Relaxed point defects in Hf3SnO8 (P2)

Each is one defect in a periodic cell, named by the atoms that it adds and removes. Nearby atoms may have rearranged, and its site needn't be the most stable one. Unless it was free, the lattice is the bulk crystal's, which may come from another functional.

Sn in place of one O atom (Hf24O63Sn9, charge -2), loosely relaxed in r2SCAN:
96
Lattice="9.7646 -5.7285 -0.0118 -9.7646 -5.7285 0.0118 0.0801 -5.7285 -10.4337" pbc="T T T"
Hf -2.335 -8.587 -10.414
O -1.069 -10.096 -9.823
O -1.045 -13.155 -9.617
O -6.028 -13.058 -9.565
O 3.795 -10.125 -9.645
O -1.062 -7.279 -9.551
O 3.847 -13.048 -9.465
O -6.171 -10.206 -9.525
O 8.477 -10.214 -9.543
O 1.262 -8.83 -8.881
O -3.888 -11.969 -8.844
O -3.538 -9.032 -8.828
O 1.425 -14.644 -8.743
O 6.083 -11.915 -8.745
O 6.279 -9.002 -8.729
O 1.129 -6.016 -8.694
Sn 0.184 -10.684 -8.004
Hf 4.859 -7.754 -7.904
Hf -0.075 -13.609 -7.844
Sn 2.846 -10.75 -7.834
Sn 7.346 -10.628 -7.848
Sn -7.267 -10.542 -7.815
Hf 0.012 -7.62 -7.797
Sn -2.603 -10.767 -7.715
Hf -4.719 -7.795 -7.749
O 8.533 -9.209 -6.961
O 3.772 -6.135 -6.959
O -6.153 -8.987 -6.914
O 3.61 -9.018 -6.897
O -1.446 -8.643 -6.896
O -1.037 -6.056 -6.911
O 4.061 -11.936 -6.823
O -1.288 -12.573 -6.439
O 1.208 -13.109 -6.227
O 5.911 -7.354 -6.17
O 6.295 -10.169 -6.135
O 1.14 -7.374 -6.092
O 1.412 -4.489 -6.107
O -3.675 -10.114 -5.979
O -3.689 -7.315 -6.04
O 1.561 -10.322 -5.586
Hf 7.481 -8.409 -5.37
Hf 0.051 -11.584 -5.167
Hf -2.399 -8.587 -5.197
Hf 2.464 -8.636 -5.216
Hf -7.262 -8.547 -5.213
Hf 4.856 -5.767 -5.215
Hf 0.047 -5.688 -5.205
Hf -4.729 -5.648 -5.133
O -1.291 -4.46 -4.366
O -1.288 -10.257 -4.339
O -1.02 -7.357 -4.334
O -5.911 -7.344 -4.327
O 3.797 -7.346 -4.287
O 3.564 -4.496 -4.33
O 3.753 -10.146 -4.175
O 8.727 -7.394 -4.126
O 6.289 -8.943 -3.629
O -3.688 -6.162 -3.464
O 6.017 -6.156 -3.525
O 1.122 -6.135 -3.477
O 1.369 -3.291 -3.547
O 1.18 -11.929 -3.443
O -3.499 -9.007 -3.418
O 1.451 -8.939 -3.384
Hf 0.001 -7.809 -2.663
Hf 4.918 -7.82 -2.663
Sn -2.434 -4.769 -2.686
Sn -2.408 -10.629 -2.633
Sn 2.47 -10.591 -2.62
Hf -4.873 -7.774 -2.617
Sn 2.483 -4.884 -2.638
Hf 0.076 -2.069 -2.534
O -1.226 -6.199 -1.845
O -1.342 -3.266 -1.75
O 3.53 -3.279 -1.77
O -1.31 -9.035 -1.696
O -6.016 -6.173 -1.741
O 3.763 -6.187 -1.72
O 8.673 -6.134 -1.713
O 3.63 -9.043 -1.633
O 1.371 -10.217 -0.89
O -3.859 -7.397 -0.878
O 1.087 -7.384 -0.905
O 5.977 -7.395 -0.946
O 6.249 -4.561 -0.92
O -3.534 -4.513 -0.949
O 1.346 -4.548 -0.95
O 1.1 -1.596 -0.845
Hf -0.097 -5.806 -0.274
Hf 4.91 -5.793 -0.054
Hf -4.938 -5.687 -0.065
Hf -0.008 -11.415 -0.009
Hf -2.508 -8.622 -0.029
Hf 2.479 -8.567 -0.009
Hf 2.424 -2.889 -0.013

Sn in place of one O atom (Hf24O63Sn9, charge -4), loosely relaxed in r2SCAN:
96
Lattice="9.7646 -5.7285 -0.0118 -9.7646 -5.7285 0.0118 0.0801 -5.7285 -10.4337" pbc="T T T"
Hf 2.561 -14.309 -10.428
Hf -4.753 -11.522 -10.402
Hf 4.932 -11.406 -10.428
Hf -2.327 -14.313 -10.31
O -1.194 -15.899 -9.745
O 3.846 -13.071 -9.553
O -6.123 -10.246 -9.623
O -1.272 -10.247 -9.575
O -5.853 -13.085 -9.465
O -0.979 -13.03 -9.535
O 3.644 -10.158 -9.477
O -1.098 -7.35 -9.537
O 1.299 -14.585 -8.948
O 1.101 -6.311 -8.918
O 5.993 -11.902 -8.775
O -3.617 -11.95 -8.739
O 1.25 -11.716 -8.742
O -3.474 -9.023 -8.721
O 1.434 -8.954 -8.67
O 6.327 -9.038 -8.71
Sn -7.157 -10.749 -7.904
Sn -2.345 -10.672 -7.863
Hf 0.234 -13.267 -7.819
Sn 7.547 -10.796 -7.843
Hf 0.031 -7.801 -7.843
Hf 4.992 -7.834 -7.766
Hf -4.802 -7.707 -7.844
Sn 2.531 -10.471 -7.747
O -5.715 -11.888 -6.961
O -1.174 -9.278 -6.976
O -6.22 -8.814 -7.041
O -1.154 -14.508 -6.872
O -1.019 -11.857 -6.905
O 3.848 -11.772 -6.893
O 3.59 -8.909 -6.805
O -1.398 -7.039 -6.347
Sn 0.592 -4.215 -6.32
O 1.33 -12.686 -6.163
O -3.485 -10.229 -6.195
O 1.155 -7.33 -6.231
O 1.385 -10.066 -6.089
O 6.114 -7.358 -6.1
O 6.263 -10.151 -6.018
O -3.922 -7.41 -6.015
Hf -2.393 -8.61 -5.36
Hf -7.13 -8.276 -5.281
Hf -4.808 -11.395 -5.212
Hf 4.955 -11.372 -5.18
Hf 0.069 -11.323 -5.195
Hf 7.369 -8.597 -5.209
Hf 2.358 -8.448 -5.053
Hf -0.281 -6.324 -4.895
O -6.182 -10.069 -4.7
O -1.016 -13.082 -4.376
O -1.418 -10.284 -4.34
O 3.587 -10.157 -4.299
O 3.888 -7.314 -4.34
O -5.924 -7.175 -4.155
O -1.296 -4.642 -4.242
O -1.304 -7.708 -3.893
O 1.226 -6.932 -3.767
O 1.378 -3.036 -3.742
O 1.215 -9.333 -3.562
O -3.637 -9.068 -3.585
O 1.144 -11.883 -3.507
O 6.323 -8.968 -3.453
O 6.022 -6.141 -3.5
O -3.724 -6.107 -3.442
Sn 2.406 -4.934 -2.716
Hf 0.039 -2.036 -2.687
Sn 2.509 -10.672 -2.622
Sn -2.481 -10.565 -2.603
Hf -4.802 -7.782 -2.57
Hf 4.916 -7.725 -2.59
Sn -2.389 -4.878 -2.548
Hf 0.11 -8.057 -2.415
O 3.526 -8.999 -1.789
O -0.964 -6.15 -1.77
O 8.619 -6.165 -1.799
O -1.411 -9.065 -1.651
O 3.884 -6.22 -1.652
O -1.288 -3.292 -1.681
O -5.97 -6.148 -1.636
O 3.605 -3.207 -1.64
O 1.28 -10.143 -1.013
O 1.128 -1.59 -1
O -3.732 -7.355 -0.888
O 6.012 -7.386 -0.881
O 1.174 -7.299 -0.883
O -3.526 -4.535 -0.873
O 6.18 -4.472 -0.907
O 1.28 -4.327 -0.723
Hf -0.016 -11.461 -0.099
Hf 0.039 -5.679 -0.036
Hf -2.446 -2.866 0.001
Hf 2.428 -2.806 -0.024

Sn in place of one O atom (Hf24O63Sn9, charge +3, atomic moments summing to 0.7 μB), loosely relaxed in r2SCAN:
96
Lattice="9.7646 -5.7285 -0.0118 -9.7646 -5.7285 0.0118 0.0801 -5.7285 -10.4337" pbc="T T T"
Hf -2.442 -14.335 -10.408
Hf 2.503 -8.553 -10.401
O 3.779 -10.155 -9.77
O -1.048 -13.086 -9.529
O 3.849 -13.086 -9.52
O -5.937 -13.006 -9.528
O -6.18 -10.191 -9.491
O -1.243 -10.213 -9.535
O 8.467 -10.195 -9.494
O -1.071 -7.319 -9.516
O -3.663 -11.742 -8.803
O 1.362 -8.977 -8.751
O -3.451 -8.938 -8.756
O 1.363 -14.646 -8.741
O 5.907 -11.73 -8.656
O 1.133 -6.096 -8.708
O 6.108 -9.007 -8.634
Sn 1.675 -10.986 -8.019
Sn 4.486 -10.329 -7.866
Hf -0.092 -13.592 -7.791
Sn 7.474 -10.666 -7.802
Sn -7.341 -10.533 -7.802
Sn -2.357 -10.521 -7.827
Hf -4.859 -7.874 -7.766
Hf 0.056 -7.731 -7.815
Hf 4.966 -7.345 -7.82
O -1.062 -11.868 -6.976
O -5.958 -11.708 -6.879
O -6.238 -8.989 -6.858
O -1.263 -9.007 -6.891
O 8.373 -9.041 -6.89
O 3.723 -8.749 -6.903
O -1.078 -6.191 -6.87
O 3.868 -11.976 -6.816
O 6.057 -10.29 -6.275
O 1.077 -13.082 -6.173
O -3.52 -10.207 -6.145
O 1.297 -10.22 -6.112
O -3.73 -7.404 -6.098
O 1.136 -7.347 -6.101
O 6.038 -7.256 -6.086
O 1.287 -4.463 -6.127
Hf 2.458 -8.627 -5.274
Hf -0.019 -11.467 -5.191
Hf -7.377 -8.576 -5.17
Hf -2.404 -8.603 -5.193
Hf 7.285 -8.551 -5.195
Hf 0.04 -5.748 -5.154
Hf -4.861 -11.363 -5.118
Hf -4.846 -5.871 -5.039
O 3.805 -7.365 -4.377
O -1.434 -4.561 -4.394
O -1.106 -13.12 -4.329
O -1.327 -10.253 -4.272
O 3.565 -10.262 -4.341
O -5.959 -7.426 -4.271
O -1.038 -7.416 -4.307
O 3.479 -4.497 -4.288
O 6.158 -9.095 -3.582
O 1.128 -11.924 -3.534
O -3.59 -9.1 -3.536
O 1.373 -9.029 -3.524
O 5.994 -6.192 -3.469
O 1.243 -3.326 -3.528
O -3.712 -6.27 -3.433
O 1.083 -6.175 -3.439
Hf 4.826 -7.833 -2.701
Sn -2.45 -10.62 -2.588
Sn 2.426 -10.624 -2.634
Hf 0.01 -7.848 -2.613
Sn -2.462 -4.881 -2.641
Sn 2.371 -4.866 -2.582
Hf -0.011 -2.024 -2.591
Hf -4.893 -7.861 -2.545
O -1.187 -6.2 -1.776
O 3.685 -6.227 -1.781
O 3.559 -9.074 -1.685
O -6.017 -6.172 -1.749
O 8.614 -6.174 -1.708
O -1.314 -3.346 -1.723
O 3.447 -3.281 -1.732
O -1.389 -9.011 -1.649
O 5.953 -7.432 -0.96
O 1.309 -10.226 -0.924
O -3.531 -4.513 -0.925
O 6.2 -4.524 -0.898
O 1.047 -1.63 -0.879
O -3.869 -7.394 -0.831
O 1.021 -7.368 -0.843
O 1.314 -4.549 -0.826
Hf 4.852 -5.87 -0.207
Hf -0.17 -5.751 -0.166
Hf -4.956 -5.658 -0.082
Hf 2.424 -8.586 -0.018
Hf 9.742 -5.722 -0.02
Hf -2.42 -2.862 -0.032

Sn in place of one O atom (Hf24O63Sn9, charge +5, atomic moments summing to 0.7 μB), loosely relaxed in r2SCAN:
96
Lattice="9.7646 -5.7285 -0.0118 -9.7646 -5.7285 0.0118 0.0801 -5.7285 -10.4337" pbc="T T T"
Hf -2.319 -14.304 -10.395
Hf 2.484 -14.256 -10.433
Hf -2.327 -8.54 -10.426
O -6.027 -10.124 -9.684
O -1.06 -12.965 -9.572
O 3.803 -13.051 -9.525
O -1.245 -10.161 -9.462
O 3.686 -10.146 -9.511
O -0.951 -7.34 -9.491
O -5.99 -12.9 -9.334
O 8.652 -10.295 -9.307
O 1.189 -11.684 -8.811
O -3.5 -8.998 -8.752
O 1.256 -14.549 -8.734
O 5.99 -11.97 -8.747
O 6.33 -9.04 -8.739
O 1.479 -8.931 -8.741
O 1.243 -6.002 -8.659
O -3.77 -11.835 -8.631
Sn -6.671 -11.016 -8.088
Hf 0.045 -13.008 -7.862
Sn 7.157 -10.693 -7.841
Sn 2.56 -10.556 -7.814
Sn -2.431 -10.529 -7.803
Hf 0.059 -7.907 -7.807
Hf -4.89 -7.808 -7.835
Hf 5.033 -7.85 -7.745
Sn 0.269 -4.48 -7.638
O -6.287 -9.21 -6.999
O 8.587 -8.922 -6.982
O -1.014 -6.027 -6.953
O 3.757 -11.966 -6.891
O -1.34 -8.944 -6.856
O -1.098 -11.727 -6.83
O 3.684 -9.091 -6.844
O 3.817 -6.401 -6.716
O 1.134 -13.087 -6.106
O -3.575 -10.224 -6.101
O 1.368 -10.189 -6.148
O 6.282 -10.21 -6.116
O -3.786 -7.376 -6.119
O 6.096 -7.38 -6.093
O 1.111 -7.32 -6.111
Hf 4.911 -11.431 -5.212
Hf -2.527 -8.658 -5.17
Hf 2.504 -8.578 -5.193
Hf 7.44 -8.569 -5.188
Hf -7.175 -8.481 -5.239
Hf 0.084 -11.387 -5.089
Hf 4.969 -5.78 -5.101
Hf -0.076 -6.022 -4.957
O 3.494 -4.54 -4.442
O -0.979 -13.106 -4.3
O -1.349 -10.251 -4.252
O 3.578 -10.239 -4.284
O -5.907 -7.352 -4.295
O 3.865 -7.409 -4.279
O -1.266 -4.531 -4.345
O -1.106 -7.474 -4.222
O 1.39 -3.328 -3.671
O 1.333 -9.066 -3.542
O 6.31 -9.013 -3.53
O -3.722 -6.16 -3.508
O 1.178 -6.227 -3.452
O 1.187 -11.909 -3.435
O -3.572 -9.074 -3.449
O 6.043 -6.199 -3.446
Sn 2.498 -4.863 -2.653
Sn -2.443 -10.642 -2.552
Sn 2.493 -10.602 -2.568
Hf 4.92 -7.824 -2.579
Hf -4.836 -7.734 -2.577
Sn -2.4 -4.868 -2.63
Hf 0.092 -2.129 -2.634
Hf 0.056 -7.893 -2.476
O -1.112 -6.196 -1.769
O 3.506 -8.981 -1.692
O 8.621 -6.264 -1.741
O 3.784 -6.149 -1.748
O 3.604 -3.283 -1.717
O -1.265 -9.137 -1.575
O -5.959 -6.167 -1.649
O -1.228 -3.369 -1.642
O 1.379 -4.408 -0.971
O 1.322 -10.202 -0.883
O 5.956 -7.382 -0.866
O 1.066 -7.298 -0.855
O -3.481 -4.471 -0.924
O 1.118 -1.619 -0.87
O -3.77 -7.398 -0.826
O 6.316 -4.559 -0.797
Hf -0.03 -11.526 -0.172
Hf -4.734 -5.719 -0.053
Hf 4.835 -5.74 -0.053
Hf -0.044 -5.567 -0.132
Hf 2.525 -2.82 -0.009

Sn in place of one O atom (Hf24O63Sn9, charge -1, atomic moments summing to 0.7 μB), loosely relaxed in r2SCAN:
96
Lattice="9.7646 -5.7285 -0.0118 -9.7646 -5.7285 0.0118 0.0801 -5.7285 -10.4337" pbc="T T T"
Hf -2.331 -8.576 -10.392
Hf 2.466 -8.641 -10.405
O -1.074 -10.087 -9.789
O 3.793 -10.123 -9.651
O -6.07 -13.063 -9.564
O -1.04 -13.085 -9.544
O 3.866 -13.041 -9.467
O -6.15 -10.178 -9.539
O 8.485 -10.188 -9.539
O -1.058 -7.241 -9.54
O -3.919 -12.018 -8.866
O -3.48 -9.037 -8.778
O 1.439 -14.606 -8.738
O 6.095 -11.907 -8.749
O 6.28 -9.003 -8.737
O 1.216 -8.893 -8.733
O 1.161 -5.958 -8.738
Sn 2.819 -10.903 -7.91
Sn 0.072 -10.566 -7.921
Hf 4.815 -7.809 -7.907
Hf -0.044 -13.562 -7.784
Sn 7.345 -10.609 -7.847
Sn -7.241 -10.505 -7.82
Hf -4.701 -7.806 -7.753
Hf 0.067 -7.446 -7.816
Sn -2.672 -10.89 -7.736
O 8.561 -9.201 -6.956
O 3.772 -6.138 -6.98
O 3.564 -9.078 -6.94
O -6.123 -8.998 -6.893
O -1.087 -8.83 -6.885
O -1.083 -6.069 -6.866
O 4.081 -11.983 -6.806
O -1.337 -12.587 -6.389
O 1.22 -13.09 -6.184
O 5.886 -7.372 -6.189
O 6.29 -10.167 -6.141
O -3.583 -7.351 -6.093
O 1.196 -7.256 -6.1
O 1.405 -4.456 -6.12
O -3.634 -10.146 -5.987
O 1.285 -10.191 -5.827
Hf 7.452 -8.433 -5.355
Hf -2.31 -8.633 -5.252
Hf 2.439 -8.637 -5.286
Hf -7.24 -8.555 -5.196
Hf 4.843 -5.779 -5.228
Hf 0.062 -5.654 -5.166
Hf 0.017 -11.634 -5.126
Hf -4.715 -5.677 -5.14
O -1.278 -10.276 -4.309
O 3.631 -10.23 -4.314
O -5.865 -7.378 -4.334
O -0.995 -7.368 -4.348
O 3.785 -7.374 -4.314
O -1.314 -4.456 -4.344
O 3.571 -4.502 -4.309
O 8.7 -7.426 -4.087
O 6.241 -8.966 -3.62
O 1.196 -11.943 -3.464
O -3.435 -8.971 -3.472
O 1.432 -8.972 -3.453
O 6.005 -6.142 -3.532
O 1.364 -3.304 -3.544
O -3.704 -6.154 -3.446
O 1.115 -6.124 -3.45
Hf 0.018 -7.823 -2.666
Hf 4.914 -7.782 -2.664
Sn -2.452 -4.772 -2.658
Sn -2.419 -10.612 -2.63
Sn 2.481 -10.585 -2.642
Hf -4.851 -7.799 -2.617
Sn 2.482 -4.874 -2.612
Hf 0.076 -2.09 -2.514
O -6.007 -6.17 -1.772
O -1.219 -6.204 -1.822
O -1.29 -9.035 -1.664
O 3.62 -9.033 -1.679
O 3.765 -6.177 -1.709
O 8.673 -6.129 -1.727
O -1.342 -3.277 -1.725
O 3.5 -3.25 -1.737
O 1.382 -10.198 -0.916
O -3.852 -7.396 -0.883
O 1.079 -7.375 -0.911
O 5.987 -7.384 -0.941
O -3.539 -4.51 -0.912
O 1.332 -4.537 -0.924
O 6.243 -4.516 -0.932
O 1.076 -1.607 -0.806
Hf -0.109 -5.79 -0.245
Hf -0.02 -11.367 -0.056
Hf 4.933 -5.774 -0.051
Hf -4.96 -5.701 -0.087
Hf -2.485 -8.583 -0.01
Hf 2.483 -8.544 -0.018

Sn in place of one O atom (Hf24O63Sn9, charge -3, atomic moments summing to 0.8 μB), loosely relaxed in r2SCAN:
96
Lattice="9.7646 -5.7285 -0.0118 -9.7646 -5.7285 0.0118 0.0801 -5.7285 -10.4337" pbc="T T T"
Hf 2.557 -14.284 -10.417
Hf -4.746 -11.517 -10.412
Hf 4.942 -11.411 -10.424
Hf -2.36 -8.575 -10.422
Hf -2.356 -14.33 -10.329
O -1.209 -15.897 -9.723
O -1.018 -12.994 -9.602
O -6.127 -10.231 -9.629
O -1.289 -10.236 -9.584
O -5.848 -13.069 -9.457
O 3.842 -13.058 -9.534
O 3.648 -10.148 -9.491
O -1.088 -7.329 -9.52
O 1.296 -14.553 -8.895
O 1.109 -6.243 -8.889
O 6.011 -11.898 -8.752
O 1.219 -11.664 -8.773
O -3.625 -11.936 -8.735
O -3.493 -9.01 -8.728
O 6.34 -9.046 -8.689
O 1.445 -8.905 -8.66
Hf 0.162 -13.183 -7.926
Sn -7.082 -10.714 -7.898
Sn -2.366 -10.632 -7.868
Sn 7.532 -10.81 -7.84
Sn 2.533 -10.448 -7.771
Hf 0.038 -7.76 -7.819
Hf 5 -7.829 -7.767
Hf -4.82 -7.707 -7.824
O -1.188 -9.224 -7.002
O -6.222 -8.848 -7.017
O -1.083 -14.454 -6.864
O -5.72 -11.884 -6.947
O -1.029 -11.815 -6.922
O 3.83 -11.772 -6.907
O 3.596 -8.908 -6.803
Sn 0.491 -4.368 -6.502
O -1.397 -6.992 -6.287
O 1.24 -12.894 -6.183
O -3.487 -10.217 -6.189
O 1.163 -7.299 -6.196
O 6.294 -10.17 -6.05
O 1.402 -10.134 -6.089
O 6.124 -7.361 -6.1
O -3.919 -7.408 -6.021
Hf -2.378 -8.6 -5.356
Hf -4.783 -11.408 -5.197
Hf 0.075 -11.383 -5.192
Hf 4.952 -11.374 -5.203
Hf 7.39 -8.598 -5.209
Hf -7.153 -8.368 -5.215
Hf 2.371 -8.461 -5.054
Hf -0.279 -6.311 -4.792
O -6.168 -10.1 -4.661
O -1.402 -10.316 -4.361
O -1.021 -13.088 -4.349
O 3.607 -10.165 -4.29
O 3.898 -7.328 -4.336
O -5.93 -7.209 -4.196
O -1.3 -4.618 -4.25
O -1.249 -7.762 -3.887
O 1.255 -6.967 -3.724
O 1.342 -3.091 -3.727
O 1.227 -9.368 -3.579
O -3.615 -9.068 -3.585
O 1.178 -11.924 -3.519
O 6.321 -8.969 -3.47
O -3.724 -6.113 -3.461
O 6.022 -6.148 -3.485
Sn 2.409 -4.974 -2.691
Hf 0.043 -2.045 -2.662
Sn 2.511 -10.68 -2.621
Sn -2.467 -10.571 -2.614
Hf -4.798 -7.786 -2.586
Hf 4.915 -7.739 -2.582
Sn -2.411 -4.864 -2.556
Hf 0.154 -8.12 -2.387
O 3.513 -8.997 -1.77
O 8.629 -6.163 -1.79
O -0.946 -6.13 -1.836
O -1.292 -3.295 -1.669
O 3.61 -3.201 -1.65
O -1.416 -9.07 -1.645
O -5.97 -6.153 -1.643
O 3.882 -6.238 -1.631
O 1.245 -10.086 -1.03
O 1.138 -1.556 -0.986
O -3.74 -7.351 -0.896
O 6.013 -7.378 -0.874
O 1.166 -7.28 -0.859
O -3.536 -4.517 -0.881
O 6.18 -4.474 -0.911
O 1.273 -4.281 -0.734
Hf -0.015 -11.442 -0.087
Hf 0.012 -5.626 -0.102
Hf 2.446 -2.786 -0.033

Sn in place of one O atom (Hf24O63Sn9, charge -5, atomic moments summing to 0.7 μB), loosely relaxed in r2SCAN:
96
Lattice="9.7646 -5.7285 -0.0118 -9.7646 -5.7285 0.0118 0.0801 -5.7285 -10.4337" pbc="T T T"
Hf -4.726 -11.546 -10.412
Hf 4.927 -11.383 -10.409
Hf -2.363 -8.586 -10.419
Hf 2.458 -8.483 -10.404
Hf -2.33 -14.332 -10.318
O -1.174 -15.894 -9.728
O -6.061 -10.214 -9.662
O -0.99 -13.048 -9.554
O -1.282 -10.249 -9.577
O 3.845 -13.05 -9.537
O 3.617 -10.147 -9.472
O -1.089 -7.328 -9.538
O -5.845 -13.071 -9.443
O 1.356 -14.524 -9.03
O 1.212 -6.393 -9.024
O 5.991 -11.924 -8.799
O 6.273 -9.05 -8.753
O -3.604 -11.95 -8.731
O 1.23 -11.74 -8.717
O -3.472 -9.018 -8.71
O 1.403 -8.964 -8.629
Sn -7.086 -10.744 -7.961
Sn -2.337 -10.658 -7.855
Hf 0.195 -13.349 -7.812
Sn 7.525 -10.776 -7.808
Hf -4.811 -7.704 -7.837
Hf 0.036 -7.737 -7.827
Sn 2.511 -10.483 -7.747
Hf 5.003 -7.838 -7.742
O -5.692 -11.87 -6.956
O -1.171 -9.233 -6.999
O -6.185 -8.849 -7.002
O -1.357 -14.403 -6.894
O -0.995 -11.827 -6.918
O 3.851 -11.77 -6.916
O 3.581 -8.906 -6.807
Sn 0.584 -4.339 -6.554
O -1.377 -7.008 -6.321
O -3.461 -10.217 -6.175
O 1.183 -7.354 -6.221
O 1.3 -12.765 -6.145
O 1.4 -10.099 -6.065
O 6.08 -7.345 -6.066
O 6.206 -10.137 -5.985
O -3.901 -7.4 -6.025
Hf -2.359 -8.578 -5.358
Hf -7.197 -8.394 -5.256
Hf -4.795 -11.39 -5.205
Hf 0.071 -11.353 -5.208
Hf 4.929 -11.404 -5.184
Hf 7.364 -8.598 -5.211
Hf 2.374 -8.461 -5.038
Hf -0.218 -6.259 -4.897
O -6.147 -10.086 -4.592
O -1.043 -13.062 -4.365
O -1.391 -10.26 -4.347
O 3.572 -10.187 -4.307
O 3.901 -7.318 -4.337
O -1.3 -4.623 -4.252
O -5.956 -7.233 -4.192
O -1.275 -7.658 -3.899
O 1.262 -6.931 -3.763
O 1.345 -3.072 -3.698
O -3.61 -9.046 -3.577
O 1.139 -11.894 -3.512
O 1.219 -9.329 -3.547
O 6.032 -6.131 -3.491
O 6.308 -8.982 -3.419
O -3.75 -6.118 -3.437
Sn 2.386 -4.938 -2.657
Hf 0.011 -2.04 -2.689
Sn 2.501 -10.687 -2.625
Sn -2.465 -10.549 -2.618
Hf -4.839 -7.803 -2.58
Hf 4.933 -7.721 -2.589
Sn -2.398 -4.884 -2.553
Hf 0.11 -8.033 -2.43
O 3.544 -9.011 -1.834
O -0.961 -6.13 -1.766
O 8.621 -6.147 -1.795
O -1.396 -9.063 -1.653
O -1.304 -3.282 -1.677
O -5.969 -6.157 -1.642
O 3.872 -6.244 -1.618
O 3.58 -3.193 -1.594
O 1.301 -10.144 -1.013
O 1.12 -1.582 -1.042
O -3.733 -7.374 -0.906
O 6.016 -7.389 -0.875
O 1.188 -7.267 -0.914
O -3.514 -4.543 -0.863
O 6.187 -4.482 -0.922
O 1.252 -4.297 -0.667
Hf -0.003 -11.451 -0.109
Hf 2.519 -8.536 -0.048
Hf 0.041 -5.689 -0.004

Sn in place of one Hf atom (Hf23O64Sn9, charge -2), loosely relaxed in r2SCAN:
96
Lattice="9.7646 -5.7285 -0.0118 -9.7646 -5.7285 0.0118 0.0801 -5.7285 -10.4337" pbc="T T T"
Hf -2.344 -14.324 -10.42
Hf 0.082 -11.449 -10.418
Hf -2.383 -8.546 -10.406
Hf 0.061 -5.755 -10.427
O -1.149 -15.839 -9.758
O 3.746 -13.124 -9.6
O 3.606 -10.24 -9.557
O -5.908 -13.079 -9.544
O -1.03 -13.052 -9.523
O -6.161 -10.249 -9.532
O -1.266 -10.217 -9.533
O -1.014 -7.353 -9.492
O 5.912 -12.076 -8.927
O 6.216 -8.894 -8.858
O 1.388 -14.738 -8.708
O -3.712 -11.837 -8.716
O 1.168 -11.845 -8.702
O -3.494 -9.037 -8.732
O 1.429 -9.006 -8.74
O 1.176 -6.144 -8.7
Hf -4.871 -7.759 -7.895
Hf 0.042 -13.47 -7.811
Sn 7.377 -10.746 -7.832
Sn -7.276 -10.589 -7.806
Sn -2.376 -10.59 -7.827
Sn 2.511 -10.592 -7.84
Hf 0.099 -7.754 -7.758
Hf 4.96 -7.744 -7.843
O 3.82 -11.876 -6.955
O 3.829 -6.118 -6.952
O -1.051 -11.841 -6.927
O -6.19 -9.012 -6.905
O -1.256 -9.045 -6.915
O 3.616 -9.012 -6.939
O 8.553 -8.903 -6.812
O -0.947 -6.362 -6.722
O -3.755 -7.357 -6.159
O 1.146 -13.078 -6.098
O -3.485 -10.211 -6.12
O 1.406 -10.247 -6.118
O 1.25 -7.386 -6.078
O 6.036 -7.319 -6.137
O 1.39 -4.514 -6.102
O 6.153 -10.108 -5.903
Hf 0.036 -11.453 -5.212
Hf -4.827 -11.432 -5.231
Hf -7.289 -8.583 -5.211
Hf 2.53 -8.625 -5.214
Hf 7.351 -8.588 -5.238
Hf -2.376 -8.533 -5.249
Hf -4.832 -5.749 -5.217
Hf 0.078 -5.738 -5.161
O 3.875 -7.383 -4.379
O -1.046 -13.066 -4.302
O 3.591 -10.266 -4.297
O -1.312 -10.227 -4.339
O -5.939 -7.392 -4.307
O -1.029 -7.387 -4.274
O -1.278 -4.502 -4.274
O 3.569 -4.516 -4.328
O -3.534 -8.997 -3.579
O 1.148 -11.882 -3.495
O 1.371 -9.027 -3.52
O -3.722 -6.151 -3.492
O 1.183 -6.179 -3.463
O 6.023 -6.13 -3.525
O 1.352 -3.286 -3.521
O 6.303 -8.961 -3.427
Sn -2.426 -10.576 -2.629
Sn 2.469 -10.613 -2.614
Hf -4.839 -7.764 -2.606
Hf 0.04 -7.774 -2.589
Hf 4.899 -7.761 -2.635
Sn -2.409 -4.854 -2.587
Sn 2.459 -4.854 -2.616
Hf -0.002 -2.032 -2.613
O -1.377 -8.959 -1.799
O 3.75 -6.17 -1.783
O 3.551 -9.017 -1.722
O -5.987 -6.16 -1.714
O -1.081 -6.134 -1.707
O 8.652 -6.145 -1.735
O 3.571 -3.287 -1.706
O -1.305 -3.269 -1.643
O 6.201 -4.504 -0.952
O 1.339 -10.256 -0.921
O 1.075 -7.39 -0.852
O 5.963 -7.384 -0.949
O -3.791 -7.34 -0.914
O -3.523 -4.507 -0.874
O 1.355 -4.513 -0.901
O 1.097 -1.658 -0.907
Hf 4.827 -5.741 -0.071
Sn 2.398 -8.68 -0.013
Hf -4.864 -5.742 -0.005
Hf 2.445 -2.854 -0.005
